Relaxed structures: Fm-3m Au(100) on C2/m BiSe2(100)

6 cells of Au(100) on 1 of BiSe2(100), with [001] along [010]; the film is strained by +1.2% and −1.6% in the plane and +0.3% along its normal. The learned potential PET-MAD placed the film on the substrate, for up to three pairs of terminations. DFT then relaxed up to 6 Å on each side of the interface, with the rest of the substrate held and the rest of the film rigid, and the same atoms of each slab alone.

The interface (Au36Bi16Se32), relaxed in r2SCAN+rVV10:
84
Lattice="4.1622 0 0 0 12.1382 0 0 0 51.2" pbc="T T F"
Se 0.021 0.497 6.51
Bi 1.554 4.266 7.246
Se 2.446 6.601 7.718
Bi 2.107 12.075 8.299
Se 0.016 9.944 8.469
Se 3.591 4.073 9.119
Se 0.013 1.92 10.109
Se 0.012 8.915 10.619
Bi 2.103 6.903 10.999
Se 2.044 11.706 11.699
Bi 2.081 2.245 12.238
Se 0 5.174 12.389
Se 2.081 8.134 13.471
Bi 0 11.063 13.622
Se 0 1.593 14.192
Bi 0 6.488 14.781
Se 2.081 4.425 15.121
Se 2.081 11.265 15.775
Se 2.081 9.092 16.74
Se 2.081 3.793 17.394
Bi 0 1.731 17.734
Se 0 6.626 18.323
Bi 0 9.294 18.893
Se 2.081 0.084 19.044
Se 0 3.045 20.126
Bi 2.081 5.973 20.277
Se 2.081 8.642 20.848
Bi 2.081 1.398 21.436
Se 0 11.474 21.776
Se 0 6.176 22.43
Se 0 4.003 23.396
Se 0 10.842 24.05
Bi 2.081 8.78 24.389
Se 2.081 1.536 24.978
Bi 2.081 4.205 25.549
Se 0 7.133 25.7
Se 2.081 10.094 26.781
Bi 0 0.884 26.932
Se 0.007 3.559 27.499
Bi 4.153 8.424 28.072
Se 2.062 6.436 28.62
Se 2.091 1.137 29.04
Se 2.175 11.105 30.001
Se 1.985 6.495 31.005
Bi 3.924 4.552 31.709
Bi 0.209 11.643 31.982
Se 4.116 8.967 32.248
Se 2.038 2.45 32.294
Au 3.247 5.827 34.157
Au 1.199 7.77 34.219
Au 1.127 3.823 34.32
Au 3.108 9.923 34.407
Au 3.282 1.667 34.451
Au 1.189 11.888 34.583
Au 1.156 5.812 36.319
Au 3.207 7.765 36.332
Au 3.228 3.828 36.402
Au 1.132 1.842 36.495
Au 1.135 9.742 36.471
Au 3.238 11.84 36.548
Au 3.216 1.774 38.506
Au 1.143 3.838 38.484
Au 3.224 5.808 38.463
Au 1.128 7.759 38.469
Au 3.226 9.782 38.491
Au 1.147 11.857 38.514
Au 1.139 1.744 40.541
Au 3.22 3.768 40.541
Au 1.139 5.79 40.541
Au 3.22 7.814 40.541
Au 1.139 9.837 40.541
Au 3.22 11.86 40.541
Au 3.215 1.738 42.616
Au 1.133 3.761 42.616
Au 3.215 5.784 42.616
Au 1.133 7.807 42.616
Au 3.215 9.83 42.616
Au 1.133 11.853 42.616
Au 1.134 1.738 44.663
Au 3.215 3.761 44.663
Au 1.134 5.784 44.663
Au 3.215 7.807 44.663
Au 1.134 9.83 44.663
Au 3.215 11.853 44.663

The strained slab of Fm-3m Au(100) alone (Au36), relaxed in r2SCAN+rVV10:
36
Lattice="4.1622 0 0 0 12.1382 0 0 0 24" pbc="T T F"
Au 3.222 1.734 6.89
Au 1.142 3.757 6.89
Au 3.222 5.782 6.889
Au 1.139 7.806 6.889
Au 3.221 9.829 6.889
Au 1.141 11.85 6.889
Au 1.14 1.735 8.926
Au 3.221 3.759 8.925
Au 1.14 5.782 8.924
Au 3.22 7.806 8.925
Au 1.139 9.828 8.926
Au 3.221 11.851 8.926
Au 3.221 1.737 10.978
Au 1.139 3.76 10.977
Au 3.22 5.782 10.977
Au 1.139 7.804 10.978
Au 3.22 9.828 10.978
Au 1.139 11.851 10.979
Au 1.139 1.736 13.035
Au 3.22 3.759 13.035
Au 1.139 5.782 13.035
Au 3.22 7.805 13.035
Au 1.139 9.828 13.035
Au 3.22 11.851 13.035
Au 3.214 1.73 15.111
Au 1.133 3.752 15.111
Au 3.214 5.776 15.111
Au 1.133 7.799 15.111
Au 3.214 9.822 15.111
Au 1.133 11.845 15.111
Au 1.134 1.729 17.157
Au 3.215 3.752 17.157
Au 1.134 5.775 17.157
Au 3.215 7.798 17.157
Au 1.134 9.821 17.157
Au 3.215 11.844 17.157
